Relaxed structures: C2/m NbSb2(001) on F-43m SiC(111)B

5 cells of NbSb2(001) on 12 of SiC(111)B, with [1-50] along [1-21]; the film is strained by +3.8% and +0.9% in the plane and −1.5% along its normal. The learned potential PET-MAD placed the film on the substrate, for up to three pairs of terminations. DFT then relaxed up to 6 Å on each side of the interface, with the rest of the substrate held and the rest of the film rigid, and the same atoms of each slab alone.

The interface (108 C, 20 Nb, 40 Sb and 108 Si atoms), relaxed in r2SCAN+rVV10:
276
Lattice="0 10.6561 0 -9.2285 -5.3281 0 0 0 50.4" pbc="T T F"
C -6.151 -3.551 7.301
C -9.227 1.777 7.301
C -3.075 1.777 7.301
Si -9.227 -1.778 7.944
Si -6.151 3.551 7.944
Si -3.075 8.879 7.944
Si -7.632 -4.405 8.192
Si -6.152 -1.843 8.19
Si -7.748 0.923 8.193
Si -4.556 0.923 8.192
Si -1.596 0.923 8.193
Si -3.076 3.485 8.19
Si -4.672 6.251 8.193
Si -1.479 6.251 8.192
Si 0 8.813 8.19
C -7.704 -0.896 8.649
C -4.6 -0.896 8.645
C -1.551 -0.896 8.649
C -7.676 4.432 8.645
C -4.627 4.432 8.649
C -1.524 4.432 8.645
C -6.152 1.791 8.651
C 0 1.791 8.651
C -3.076 7.119 8.651
C -6.152 -3.552 9.005
C -3.076 1.776 9.005
C 0 7.104 9.005
Si -7.696 -0.892 10.623
Si -4.609 -0.892 10.622
Si -1.544 -0.892 10.623
Si -6.152 1.783 10.624
Si 0 1.783 10.624
Si -7.685 4.436 10.622
Si -4.62 4.436 10.623
Si -1.533 4.436 10.622
Si -3.076 7.111 10.624
Si -3.076 1.774 10.782
Si -6.152 7.102 10.782
Si 0 7.102 10.782
C -6.153 0 11.229
C -0.001 0 11.229
C -3.077 5.328 11.229
C -7.707 -2.656 11.275
C -4.599 -2.655 11.276
C -3.077 -0.021 11.275
C -7.675 2.673 11.276
C -4.631 2.672 11.275
C -1.523 2.673 11.276
C -6.153 5.307 11.275
C -0.001 5.307 11.275
C -1.555 8.001 11.275
Si -7.69 -2.664 13.163
Si -4.614 -2.664 13.163
Si -6.152 0 13.163
Si -3.076 0 13.163
Si 0 0 13.163
Si -7.69 2.664 13.163
Si -4.614 2.664 13.163
Si -1.538 2.664 13.163
Si -6.152 5.328 13.163
Si -3.076 5.328 13.163
Si 0 5.328 13.163
Si -1.538 7.992 13.163
C -7.69 -4.44 13.791
C -6.152 -1.776 13.791
C -3.076 -1.776 13.791
C -7.69 0.888 13.791
C -4.614 0.888 13.791
C -1.538 0.888 13.791
C -6.152 3.552 13.791
C -3.076 3.552 13.791
C 0 3.552 13.791
C -4.614 6.216 13.791
C -1.538 6.216 13.791
C 0 8.88 13.791
Si -7.69 -4.44 15.675
Si -6.152 -1.776 15.675
Si -3.076 -1.776 15.675
Si -7.69 0.888 15.675
Si -4.614 0.888 15.675
Si -1.538 0.888 15.675
Si -6.152 3.552 15.675
Si -3.076 3.552 15.675
Si 0 3.552 15.675
Si -4.614 6.216 15.675
Si -1.538 6.216 15.675
Si 0 8.88 15.675
C -6.152 -3.552 16.303
C -7.69 -0.888 16.303
C -4.614 -0.888 16.303
C -1.538 -0.888 16.303
C -6.152 1.776 16.303
C -3.076 1.776 16.303
C 0 1.776 16.303
C -7.69 4.44 16.303
C -4.614 4.44 16.303
C -1.538 4.44 16.303
C -3.076 7.104 16.303
C 0 7.104 16.303
Si -6.152 -3.552 18.186
Si -7.69 -0.888 18.186
Si -4.614 -0.888 18.186
Si -1.538 -0.888 18.186
Si -6.152 1.776 18.186
Si -3.076 1.776 18.186
Si 0 1.776 18.186
Si -7.69 4.44 18.186
Si -4.614 4.44 18.186
Si -1.538 4.44 18.186
Si -3.076 7.104 18.186
Si 0 7.104 18.186
C -7.69 -2.664 18.814
C -4.614 -2.664 18.814
C -6.152 0 18.814
C -3.076 0 18.814
C 0 0 18.814
C -7.69 2.664 18.814
C -4.614 2.664 18.814
C -1.538 2.664 18.814
C -6.152 5.328 18.814
C -3.076 5.328 18.814
C 0 5.328 18.814
C -1.538 7.992 18.814
Si -7.69 -2.664 20.698
Si -4.614 -2.664 20.698
Si -6.152 0 20.698
Si -3.076 0 20.698
Si 0 0 20.698
Si -7.69 2.664 20.698
Si -4.614 2.664 20.698
Si -1.538 2.664 20.698
Si -6.152 5.328 20.698
Si -3.076 5.328 20.698
Si 0 5.328 20.698
Si -1.538 7.992 20.698
C -7.69 -4.44 21.326
C -6.152 -1.776 21.326
C -3.076 -1.776 21.326
C -7.69 0.888 21.326
C -4.614 0.888 21.326
C -1.538 0.888 21.326
C -6.152 3.552 21.326
C -3.076 3.552 21.326
C 0 3.552 21.326
C -4.614 6.216 21.326
C -1.538 6.216 21.326
C 0 8.88 21.326
Si -7.69 -4.44 23.21
Si -6.152 -1.776 23.21
Si -3.076 -1.776 23.21
Si -7.69 0.888 23.21
Si -4.614 0.888 23.21
Si -1.538 0.888 23.21
Si -6.152 3.552 23.21
Si -3.076 3.552 23.21
Si 0 3.552 23.21
Si -4.614 6.216 23.21
Si -1.538 6.216 23.21
Si 0 8.88 23.21
C -4.622 -0.899 23.84
C -1.525 -0.881 23.785
C -9.227 1.772 23.824
C -6.147 1.773 23.849
C -3.079 1.779 23.825
C -0.001 1.774 23.818
C -7.692 4.44 23.818
C -1.538 4.446 23.848
C -3.09 7.102 23.84
C -6.152 -3.552 23.855
C -7.691 -0.882 23.85
C -4.609 4.436 23.851
Si -1.504 -0.868 25.642
Si -4.626 -0.902 25.735
Si -3.073 1.769 25.71
Si 0.001 1.771 25.696
Si -7.695 4.443 25.696
Si -3.095 7.101 25.735
Si -0.005 7.11 25.709
Si -6.17 -3.562 25.766
Si -7.691 -0.874 25.754
Si -6.148 1.77 25.752
Si -4.602 4.432 25.755
Si -1.541 4.447 25.751
C -3.054 -0.027 26.222
C -1.552 8.025 26.222
C -9.206 -5.316 26.348
C -7.718 -2.652 26.335
C -7.691 2.67 26.314
C -1.533 2.661 26.315
C -6.156 5.298 26.336
C -4.636 -2.677 26.448
C -6.144 -0.004 26.405
C -4.606 2.653 26.395
C -3.075 5.336 26.405
C -0.005 5.34 26.394
Si -2.94 -0.201 28.064
Si -1.646 8.21 28.063
Si -7.894 -2.672 28.221
Si -1.449 2.563 28.197
Si -7.739 2.786 28.196
Si -6.263 5.163 28.222
Si -9.2 -5.312 28.305
Si -6.076 0.013 28.328
Si -4.367 2.499 28.288
Si -3.026 5.387 28.328
Si -0.018 5.627 28.287
Si -4.778 -2.759 28.389
C -4.386 0.686 28.817
C -1.546 0.802 28.77
C -1.599 6.515 28.816
C -0.081 8.916 28.772
C -7.661 -4.421 28.88
C -7.622 1.058 28.879
C -2.896 3.525 28.886
C -6.367 -1.778 28.968
C -4.722 6.029 28.97
Nb -6.332 -3.65 30.544
Nb -7.867 -0.516 30.477
Nb -4.385 4.106 30.482
Nb -2.697 1.021 30.589
Nb -0.485 7.821 30.595
Sb -3.318 -1.912 31.003
Sb -9.17 -3.087 31.314
Sb -5.472 1.23 31.302
Sb -7.264 4.261 31.318
Sb -1.671 5.305 31.314
Sb -0.975 -0.553 32.569
Sb -6.472 -1.671 32.778
Sb -8.293 1.484 32.832
Sb -2.866 2.741 32.837
Sb -4.689 5.897 32.777
Nb -7.525 -4.34 33.335
Nb -3.827 -0.082 33.307
Nb -1.986 7.397 33.307
Nb -5.675 3.155 33.409
Nb -0.109 4.164 33.41
Sb -5.545 1.049 35.337
Sb -0.008 2.115 35.337
Sb -7.391 4.246 35.337
Sb -1.853 5.312 35.337
Sb -3.699 8.508 35.337
Sb -6.173 -3.52 35.822
Sb -8.018 -0.323 35.822
Sb -2.481 0.742 35.822
Sb -4.327 3.939 35.822
Sb -0.636 8.201 35.822
Nb -7.909 -2.403 37.787
Nb -2.372 -1.337 37.787
Nb -4.217 1.86 37.787
Nb -6.063 5.057 37.787
Nb -0.526 6.122 37.787
Sb -8.947 -5.152 38.359
Sb -5.256 -0.889 38.359
Sb -7.101 2.308 38.359
Sb -1.564 3.373 38.359
Sb -3.41 6.57 38.359
Sb -6.405 -3.671 39.967
Sb -8.251 -0.474 39.967
Sb -2.714 0.591 39.967
Sb -4.56 3.788 39.967
Sb -0.868 8.051 39.967
Nb -3.767 -2.153 40.506
Nb -5.613 1.044 40.506
Nb -0.076 2.109 40.506
Nb -7.458 4.24 40.506
Nb -1.921 5.306 40.506
Sb -5.549 -1.047 42.496
Sb -0.012 0.019 42.496
Sb -7.394 2.15 42.496
Sb -1.857 3.216 42.496
Sb -3.703 6.412 42.496
Sb -8.239 -2.607 43.129
Sb -2.702 -1.541 43.129
Sb -4.548 1.656 43.129
Sb -6.393 4.853 43.129
Sb -0.856 5.918 43.129

The strained slab of C2/m NbSb2(001) alone (20 Nb and 40 Sb atoms), relaxed in r2SCAN+rVV10:
60
Lattice="0 10.6561 0 -9.2285 -5.3281 0 0 0 25.6" pbc="T T F"
Nb -6.397 -3.694 6.73
Sb -9.205 -3.185 6.665
Nb -8.243 -0.497 6.73
Nb -2.706 0.568 6.73
Sb -5.514 1.077 6.665
Nb -4.552 3.765 6.73
Sb -7.359 4.274 6.665
Sb -1.822 5.34 6.665
Nb -0.86 8.027 6.73
Sb -3.668 8.537 6.665
Sb -6.498 -1.616 8.605
Sb -0.961 -0.551 8.605
Sb -8.343 1.58 8.605
Sb -2.806 2.646 8.605
Sb -4.652 5.843 8.605
Nb -7.556 -4.359 9.025
Nb -3.864 -0.096 9.025
Nb -5.71 3.101 9.025
Nb -0.173 4.166 9.025
Nb -2.019 7.363 9.025
Sb -5.58 1.024 11.078
Sb -0.043 2.09 11.078
Sb -7.426 4.221 11.078
Sb -1.889 5.286 11.078
Sb -3.734 8.483 11.078
Sb -6.208 -3.546 11.562
Sb -8.054 -0.349 11.562
Sb -2.517 0.717 11.562
Sb -4.362 3.914 11.562
Sb -0.671 8.176 11.562
Nb -7.944 -2.428 13.528
Nb -2.407 -1.362 13.528
Nb -4.252 1.834 13.528
Nb -6.098 5.031 13.528
Nb -0.561 6.097 13.528
Sb -8.982 -5.177 14.099
Sb -5.291 -0.914 14.099
Sb -7.136 2.282 14.099
Sb -1.599 3.348 14.099
Sb -3.445 6.545 14.099
Sb -6.441 -3.696 15.707
Sb -8.286 -0.5 15.707
Sb -2.749 0.566 15.707
Sb -4.595 3.763 15.707
Sb -0.903 8.025 15.707
Nb -3.802 -2.179 16.247
Nb -5.648 1.018 16.247
Nb -0.111 2.084 16.247
Nb -7.493 4.215 16.247
Nb -1.956 5.281 16.247
Sb -5.584 -1.072 18.237
Sb -0.047 -0.006 18.237
Sb -7.429 2.125 18.237
Sb -1.893 3.19 18.237
Sb -3.738 6.387 18.237
Sb -8.274 -2.632 18.869
Sb -2.737 -1.566 18.869
Sb -4.583 1.631 18.869
Sb -6.428 4.827 18.869
Sb -0.891 5.893 18.869

The interface (108 C, 20 Nb, 40 Sb and 108 Si atoms), relaxed in r2SCAN+rVV10:
276
Lattice="0 10.6561 0 -9.2285 -5.3281 0 0 0 50.4" pbc="T T F"
Si -9.227 -5.286 7.623
Si -7.729 -2.691 7.621
Si -6.151 0.042 7.623
Si -7.653 2.639 7.622
Si -4.653 2.637 7.621
Si -1.5 2.639 7.622
Si -3.075 5.37 7.623
Si -4.577 7.967 7.622
Si -1.577 7.965 7.621
C -7.713 -4.43 7.905
C -6.153 -1.78 7.864
C -7.663 0.9 7.908
C -4.637 0.898 7.905
C -1.511 0.9 7.908
C -6.152 3.517 7.907
C -3.077 3.548 7.864
C 0.001 3.517 7.907
C -4.587 6.228 7.908
C -1.561 6.226 7.905
C -3.075 8.845 7.907
C -0.001 8.876 7.864
Si -3.076 -1.769 9.787
Si -7.696 0.883 9.788
Si -4.606 0.883 9.787
Si -1.544 0.883 9.788
Si -6.152 3.559 9.787
Si 0 3.559 9.787
Si -7.682 6.211 9.787
Si -4.62 6.211 9.788
Si -1.53 6.211 9.787
Si -6.152 -1.777 9.873
Si -3.076 3.551 9.873
Si 0 8.879 9.873
C -7.693 -0.888 10.424
C -4.612 -0.887 10.423
C -1.541 -0.887 10.424
C -6.151 1.776 10.443
C -3.075 1.772 10.423
C 0.001 1.776 10.443
C -7.688 4.441 10.423
C -4.617 4.441 10.424
C -1.536 4.441 10.423
C -6.152 7.1 10.423
C -3.075 7.104 10.443
C 0.001 7.1 10.423
Si -6.152 -3.552 12.321
Si -7.69 -0.888 12.321
Si -4.614 -0.888 12.321
Si -1.538 -0.888 12.321
Si -6.152 1.776 12.321
Si -3.076 1.776 12.321
Si 0 1.776 12.321
Si -7.69 4.44 12.321
Si -4.614 4.44 12.321
Si -1.538 4.44 12.321
Si -3.076 7.104 12.321
Si 0 7.104 12.321
C -7.69 -2.664 12.949
C -4.614 -2.664 12.949
C -6.152 0 12.949
C -3.076 0 12.949
C 0 0 12.949
C -7.69 2.664 12.949
C -4.614 2.664 12.949
C -1.538 2.664 12.949
C -6.152 5.328 12.949
C -3.076 5.328 12.949
C 0 5.328 12.949
C -1.538 7.992 12.949
Si -7.69 -2.664 14.833
Si -4.614 -2.664 14.833
Si -6.152 0 14.833
Si -3.076 0 14.833
Si 0 0 14.833
Si -7.69 2.664 14.833
Si -4.614 2.664 14.833
Si -1.538 2.664 14.833
Si -6.152 5.328 14.833
Si -3.076 5.328 14.833
Si 0 5.328 14.833
Si -1.538 7.992 14.833
C -7.69 -4.44 15.461
C -6.152 -1.776 15.461
C -3.076 -1.776 15.461
C -7.69 0.888 15.461
C -4.614 0.888 15.461
C -1.538 0.888 15.461
C -6.152 3.552 15.461
C -3.076 3.552 15.461
C 0 3.552 15.461
C -4.614 6.216 15.461
C -1.538 6.216 15.461
C 0 8.88 15.461
Si -7.69 -4.44 17.345
Si -6.152 -1.776 17.345
Si -3.076 -1.776 17.345
Si -7.69 0.888 17.345
Si -4.614 0.888 17.345
Si -1.538 0.888 17.345
Si -6.152 3.552 17.345
Si -3.076 3.552 17.345
Si 0 3.552 17.345
Si -4.614 6.216 17.345
Si -1.538 6.216 17.345
Si 0 8.88 17.345
C -6.152 -3.552 17.973
C -7.69 -0.888 17.973
C -4.614 -0.888 17.973
C -1.538 -0.888 17.973
C -6.152 1.776 17.973
C -3.076 1.776 17.973
C 0 1.776 17.973
C -7.69 4.44 17.973
C -4.614 4.44 17.973
C -1.538 4.44 17.973
C -3.076 7.104 17.973
C 0 7.104 17.973
Si -6.152 -3.552 19.857
Si -7.69 -0.888 19.857
Si -4.614 -0.888 19.857
Si -1.538 -0.888 19.857
Si -6.152 1.776 19.857
Si -3.076 1.776 19.857
Si 0 1.776 19.857
Si -7.69 4.44 19.857
Si -4.614 4.44 19.857
Si -1.538 4.44 19.857
Si -3.076 7.104 19.857
Si 0 7.104 19.857
C -7.69 -2.664 20.484
C -4.614 -2.664 20.484
C -6.152 0 20.484
C -3.076 0 20.484
C 0 0 20.484
C -7.69 2.664 20.484
C -4.614 2.664 20.484
C -1.538 2.664 20.484
C -6.152 5.328 20.484
C -3.076 5.328 20.484
C 0 5.328 20.484
C -1.538 7.992 20.484
Si -7.69 -2.664 22.368
Si -4.614 -2.664 22.368
Si -6.152 0 22.368
Si -3.076 0 22.368
Si 0 0 22.368
Si -7.69 2.664 22.368
Si -4.614 2.664 22.368
Si -1.538 2.664 22.368
Si -6.152 5.328 22.368
Si -3.076 5.328 22.368
Si 0 5.328 22.368
Si -1.538 7.992 22.368
C -7.69 -4.44 22.996
C -6.152 -1.776 22.996
C -3.076 -1.776 22.996
C -7.69 0.888 22.996
C -4.614 0.888 22.996
C -1.538 0.888 22.996
C -6.152 3.552 22.996
C -3.076 3.552 22.996
C 0 3.552 22.996
C -4.614 6.216 22.996
C -1.538 6.216 22.996
C 0 8.88 22.996
Si -4.612 6.226 24.834
Si -7.71 -4.451 24.876
Si -3.079 -1.774 24.906
Si -6.155 -1.747 24.877
Si -7.679 0.874 24.901
Si -4.606 0.884 24.91
Si -1.54 0.893 24.892
Si -6.167 3.52 24.875
Si -3.062 3.554 24.889
Si -0.004 3.557 24.919
Si -1.545 6.208 24.891
Si -0.01 8.878 24.873
C -6.156 -3.541 25.39
C -4.638 4.454 25.414
C -9.225 -3.551 25.547
C -1.536 -0.881 25.502
C -3.072 1.788 25.511
C -7.69 4.422 25.509
C -3.101 7.089 25.523
C -0.001 7.101 25.45
C -7.689 -0.904 25.563
C -4.615 -0.894 25.561
C -6.137 1.754 25.562
C -1.542 4.451 25.574
Si -6.121 -3.497 27.192
Si -4.699 4.475 27.23
Si -9.212 1.738 27.311
Si -1.562 -0.86 27.411
Si -3.051 1.79 27.419
Si -7.724 4.358 27.399
Si -3.114 7.074 27.426
Si -7.694 -0.873 27.509
Si -4.58 -0.868 27.522
Si -6.132 1.744 27.518
Si -0.037 1.768 27.466
Si -1.511 4.453 27.532
C -6.184 5.425 27.924
C -1.562 7.965 27.864
C -3.048 0.041 28.018
C -7.703 2.595 28.015
C -4.605 2.778 27.968
C -9.21 5.297 28.04
C -7.603 -2.747 28.069
C -9.189 0.063 28.066
C -1.532 2.67 28.107
C -3.199 5.27 28.051
C -4.681 7.938 28.054
C -6.146 -0.063 28.167
Si -7.285 6.325 29.256
Si -3.794 3.799 29.386
Si -1.044 8.04 29.604
Nb -4.761 6.199 29.783
Nb -6.042 -1.983 29.913
Nb -8.122 1.57 30.008
Nb -1.998 2.39 30.349
Nb -0.073 10.327 30.296
Sb -1.199 5.165 30.948
Sb -4.615 1.044 30.953
Sb -6.686 4.179 30.969
Sb -3.202 8.34 30.956
Sb -8.506 -3.109 31.194
Sb -7.442 -0.4 32.219
Sb -5.63 6.945 32.443
Sb -1.897 0.511 32.522
Sb -3.697 3.698 32.546
Sb -0.017 8.016 32.496
Nb -4.59 -0.981 32.997
Nb -6.391 2.213 32.999
Nb -2.789 6.423 33.01
Nb -0.922 3.269 33.145
Nb -8.276 5.386 33.093
Sb -8.393 -3.212 35.029
Sb -4.701 1.051 35.029
Sb -6.547 4.248 35.029
Sb -1.01 5.313 35.029
Sb -2.855 8.51 35.029
Sb -5.967 -1.756 35.513
Sb -7.813 1.441 35.513
Sb -2.276 2.507 35.513
Sb -4.121 5.703 35.513
Sb -0.43 9.966 35.513
Nb -6.067 0.306 37.479
Nb -0.53 1.372 37.479
Nb -7.913 3.503 37.479
Nb -2.375 4.569 37.479
Nb -4.221 7.766 37.479
Sb -8.704 -1.235 38.05
Sb -3.167 -0.169 38.05
Sb -5.013 3.028 38.05
Sb -6.858 6.225 38.05
Sb -1.321 7.29 38.05
Sb -5.72 -1.63 39.658
Sb -7.566 1.567 39.658
Sb -2.029 2.633 39.658
Sb -3.874 5.829 39.658
Sb -0.183 10.092 39.658
Nb -8.354 -3.156 40.198
Nb -4.662 1.107 40.198
Nb -6.508 4.303 40.198
Nb -0.971 5.369 40.198
Nb -2.817 8.566 40.198
Sb -8.421 -1.06 42.188
Sb -2.884 0.006 42.188
Sb -4.73 3.203 42.188
Sb -6.575 6.4 42.188
Sb -1.038 7.465 42.188
Sb -5.725 0.49 42.82
Sb -0.188 1.556 42.82
Sb -7.571 3.687 42.82
Sb -2.034 4.753 42.82
Sb -3.88 7.95 42.82

The interface (108 C, 20 Nb, 40 Sb and 108 Si atoms), relaxed in r2SCAN+rVV10:
276
Lattice="0 10.6561 0 -9.2285 -5.3281 0 0 0 50.4" pbc="T T F"
Si -9.227 -5.286 7.256
Si -7.729 -2.691 7.254
Si -6.151 0.042 7.256
Si -7.653 2.639 7.255
Si -4.653 2.637 7.254
Si -1.5 2.639 7.255
Si -3.075 5.37 7.256
Si -4.577 7.967 7.255
Si -1.577 7.965 7.254
C -7.713 -4.43 7.538
C -6.153 -1.78 7.497
C -7.663 0.9 7.541
C -4.637 0.898 7.538
C -1.511 0.9 7.541
C -6.152 3.517 7.54
C -3.077 3.548 7.497
C 0.001 3.517 7.54
C -4.587 6.228 7.541
C -1.561 6.226 7.538
C -3.075 8.845 7.54
C -0.001 8.876 7.497
Si -3.076 -1.769 9.42
Si -7.696 0.883 9.421
Si -4.606 0.883 9.42
Si -1.544 0.883 9.421
Si -6.152 3.559 9.42
Si 0 3.559 9.42
Si -7.682 6.211 9.42
Si -4.62 6.211 9.421
Si -1.53 6.211 9.42
Si -6.152 -1.777 9.506
Si -3.076 3.551 9.506
Si 0 8.879 9.506
C -7.693 -0.888 10.057
C -4.612 -0.887 10.056
C -1.541 -0.887 10.057
C -6.151 1.776 10.076
C -3.075 1.772 10.056
C 0.001 1.776 10.076
C -7.688 4.441 10.056
C -4.617 4.441 10.057
C -1.536 4.441 10.056
C -6.152 7.1 10.056
C -3.075 7.104 10.076
C 0.001 7.1 10.056
Si -6.152 -3.552 11.954
Si -7.69 -0.888 11.954
Si -4.614 -0.888 11.954
Si -1.538 -0.888 11.954
Si -6.152 1.776 11.954
Si -3.076 1.776 11.954
Si 0 1.776 11.954
Si -7.69 4.44 11.954
Si -4.614 4.44 11.954
Si -1.538 4.44 11.954
Si -3.076 7.104 11.954
Si 0 7.104 11.954
C -7.69 -2.664 12.582
C -4.614 -2.664 12.582
C -6.152 0 12.582
C -3.076 0 12.582
C 0 0 12.582
C -7.69 2.664 12.582
C -4.614 2.664 12.582
C -1.538 2.664 12.582
C -6.152 5.328 12.582
C -3.076 5.328 12.582
C 0 5.328 12.582
C -1.538 7.992 12.582
Si -7.69 -2.664 14.466
Si -4.614 -2.664 14.466
Si -6.152 0 14.466
Si -3.076 0 14.466
Si 0 0 14.466
Si -7.69 2.664 14.466
Si -4.614 2.664 14.466
Si -1.538 2.664 14.466
Si -6.152 5.328 14.466
Si -3.076 5.328 14.466
Si 0 5.328 14.466
Si -1.538 7.992 14.466
C -7.69 -4.44 15.094
C -6.152 -1.776 15.094
C -3.076 -1.776 15.094
C -7.69 0.888 15.094
C -4.614 0.888 15.094
C -1.538 0.888 15.094
C -6.152 3.552 15.094
C -3.076 3.552 15.094
C 0 3.552 15.094
C -4.614 6.216 15.094
C -1.538 6.216 15.094
C 0 8.88 15.094
Si -7.69 -4.44 16.978
Si -6.152 -1.776 16.978
Si -3.076 -1.776 16.978
Si -7.69 0.888 16.978
Si -4.614 0.888 16.978
Si -1.538 0.888 16.978
Si -6.152 3.552 16.978
Si -3.076 3.552 16.978
Si 0 3.552 16.978
Si -4.614 6.216 16.978
Si -1.538 6.216 16.978
Si 0 8.88 16.978
C -6.152 -3.552 17.606
C -7.69 -0.888 17.606
C -4.614 -0.888 17.606
C -1.538 -0.888 17.606
C -6.152 1.776 17.606
C -3.076 1.776 17.606
C 0 1.776 17.606
C -7.69 4.44 17.606
C -4.614 4.44 17.606
C -1.538 4.44 17.606
C -3.076 7.104 17.606
C 0 7.104 17.606
Si -6.152 -3.552 19.489
Si -7.69 -0.888 19.489
Si -4.614 -0.888 19.489
Si -1.538 -0.888 19.489
Si -6.152 1.776 19.489
Si -3.076 1.776 19.489
Si 0 1.776 19.489
Si -7.69 4.44 19.489
Si -4.614 4.44 19.489
Si -1.538 4.44 19.489
Si -3.076 7.104 19.489
Si 0 7.104 19.489
C -7.69 -2.664 20.117
C -4.614 -2.664 20.117
C -6.152 0 20.117
C -3.076 0 20.117
C 0 0 20.117
C -7.69 2.664 20.117
C -4.614 2.664 20.117
C -1.538 2.664 20.117
C -6.152 5.328 20.117
C -3.076 5.328 20.117
C 0 5.328 20.117
C -1.538 7.992 20.117
Si -7.69 -2.664 22.001
Si -4.614 -2.664 22.001
Si -6.152 0 22.001
Si -3.076 0 22.001
Si 0 0 22.001
Si -7.69 2.664 22.001
Si -4.614 2.664 22.001
Si -1.538 2.664 22.001
Si -6.152 5.328 22.001
Si -3.076 5.328 22.001
Si 0 5.328 22.001
Si -1.538 7.992 22.001
C -7.69 -4.44 22.629
C -6.152 -1.776 22.629
C -3.076 -1.776 22.629
C -7.69 0.888 22.629
C -4.614 0.888 22.629
C -1.538 0.888 22.629
C -6.152 3.552 22.629
C -3.076 3.552 22.629
C 0 3.552 22.629
C -4.614 6.216 22.629
C -1.538 6.216 22.629
C 0 8.88 22.629
Si -9.22 -1.774 24.482
Si -6.134 -1.786 24.519
Si -7.69 0.903 24.503
Si -4.623 0.887 24.524
Si -1.543 0.885 24.52
Si -9.224 3.548 24.536
Si -3.079 3.549 24.512
Si -6.16 3.57 24.522
Si -7.679 6.22 24.511
Si -4.63 6.221 24.537
Si -1.539 6.202 24.523
Si -3.073 8.876 24.53
C -9.212 -3.541 25.074
C -7.672 -0.876 25.061
C -6.166 1.795 25.145
C -3.096 1.777 25.138
C -4.608 4.442 25.132
C -1.524 4.417 25.127
C -6.169 -3.541 25.201
C -4.604 -0.89 25.169
C -7.701 4.459 25.158
C -3.076 7.092 25.162
C -0.005 7.082 25.174
C -1.533 9.753 25.155
Si -9.207 -3.512 26.923
Si -7.645 -0.867 26.894
Si -6.174 1.819 27.036
Si -3.091 1.758 27.038
Si -1.492 4.371 27.013
Si -4.638 4.468 27.021
Si -4.569 -0.865 27.098
Si -1.53 -0.87 27.059
Si -9.22 1.716 27.083
Si -7.676 4.51 27.086
Si -3.069 7.063 27.053
Si -6.208 -3.561 27.174
C -6.134 0.036 27.573
C -3.035 0.016 27.632
C -0.028 0.092 27.611
C -1.529 2.574 27.563
C -7.737 2.717 27.627
C -3.018 5.257 27.606
C -4.611 7.979 27.645
C -7.765 -2.543 27.685
C -9.172 -0.107 27.669
C -4.642 2.683 27.662
C -6.132 5.313 27.675
C -1.546 7.962 27.696
Si -8.633 -1.348 29.153
Sb -1.154 1.199 29.415
Si -4.946 3.122 29.451
Si -1.429 7.69 29.537
Sb -6.427 0.021 29.726
Sb -8.174 3.165 29.736
Sb -2.855 4.667 29.718
Sb -4.542 7.832 29.78
Nb -0.792 3.386 31.371
Nb -6.303 2.248 31.476
Nb -8.207 5.521 31.503
Nb -2.689 6.715 31.496
Nb -4.591 -0.866 31.622
Sb -3.48 1.831 32.012
Sb -7.207 -2.45 32.062
Sb -9.027 0.745 32.069
Sb -5.378 5.068 32.05
Sb -1.633 9.377 32.053
Sb -0.529 1.441 33.597
Sb -7.888 3.554 33.614
Sb -2.341 4.637 33.609
Sb -6.079 0.376 33.716
Sb -4.226 7.821 33.703
Nb -8.742 -1.179 34.208
Nb -3.181 -0.099 34.227
Nb -5.017 3.098 34.197
Nb -6.89 6.256 34.198
Nb -1.331 7.363 34.206
Sb -6.977 -2.311 36.183
Sb -8.823 0.886 36.183
Sb -3.285 1.952 36.183
Sb -5.131 5.149 36.183
Sb -1.44 9.411 36.183
Sb -4.551 -0.855 36.668
Sb -6.397 2.342 36.668
Sb -0.86 3.408 36.668
Sb -8.243 5.539 36.668
Sb -2.706 6.605 36.668
Nb -8.358 -3.067 38.664
Nb -4.666 1.196 38.664
Nb -6.512 4.392 38.664
Nb -0.975 5.458 38.664
Nb -2.821 8.655 38.664
Sb -7.298 -0.321 39.079
Sb -1.761 0.744 39.079
Sb -9.143 2.876 39.079
Sb -3.606 3.941 39.079
Sb -5.452 7.138 39.079
Sb -4.41 -0.788 40.846
Sb -6.255 2.409 40.846
Sb -0.718 3.475 40.846
Sb -8.101 5.606 40.846
Sb -2.564 6.671 40.846
Nb -6.953 -2.253 41.153
Nb -8.799 0.944 41.153
Nb -3.262 2.009 41.153
Nb -5.107 5.206 41.153
Nb -1.416 9.469 41.153
Sb -8.268 -0.877 43.166
Sb -2.73 0.189 43.166
Sb -4.576 3.386 43.166
Sb -6.422 6.583 43.166
Sb -0.885 7.648 43.166

The strained slab of C2/m NbSb2(001) alone (20 Nb and 40 Sb atoms), relaxed in r2SCAN+rVV10:
60
Lattice="0 10.6561 0 -9.2285 -5.3281 0 0 0 26.88" pbc="T T F"
Sb -6.787 4.229 6.7
Sb -1.101 5.15 6.686
Sb -3.132 8.654 6.678
Sb -6.44 0.208 6.771
Sb -0.871 1.197 6.79
Nb -4.607 -0.771 8.608
Nb -6.274 2.271 8.596
Nb -0.779 3.273 8.633
Nb -8.224 5.64 8.611
Nb -2.547 6.666 8.591
Sb -7.145 -2.369 9.044
Sb -8.868 0.841 9.036
Sb -3.442 1.869 9.046
Sb -5.16 5.154 8.992
Sb -1.526 9.43 9.039
Sb -7.864 3.589 10.661
Sb -2.335 4.631 10.684
Sb -4.204 7.873 10.676
Sb -6.01 0.425 10.816
Sb -0.454 1.458 10.835
Nb -1.345 7.355 11.14
Nb -8.665 -1.157 11.198
Nb -3.149 -0.06 11.202
Nb -4.981 3.127 11.189
Nb -6.824 6.324 11.184
Sb -6.925 -2.275 13.182
Sb -8.77 0.922 13.182
Sb -3.233 1.987 13.182
Sb -5.079 5.184 13.182
Sb -1.387 9.447 13.182
Sb -4.499 -0.819 13.666
Sb -6.345 2.378 13.666
Sb -0.808 3.444 13.666
Sb -8.191 5.575 13.666
Sb -2.653 6.64 13.666
Nb -8.306 -3.031 15.663
Nb -4.614 1.231 15.663
Nb -6.46 4.428 15.663
Nb -0.923 5.494 15.663
Nb -2.768 8.691 15.663
Sb -7.245 -0.286 16.078
Sb -1.708 0.78 16.078
Sb -9.091 2.911 16.078
Sb -3.554 3.977 16.078
Sb -5.4 7.174 16.078
Sb -4.357 -0.752 17.845
Sb -6.203 2.445 17.845
Sb -0.666 3.51 17.845
Sb -8.049 5.641 17.845
Sb -2.512 6.707 17.845
Nb -6.901 -2.217 18.151
Nb -8.746 0.979 18.151
Nb -3.209 2.045 18.151
Nb -5.055 5.242 18.151
Nb -1.364 9.504 18.151
Sb -8.215 -0.841 20.165
Sb -2.678 0.225 20.165
Sb -4.524 3.421 20.165
Sb -6.369 6.618 20.165
Sb -0.832 7.684 20.165
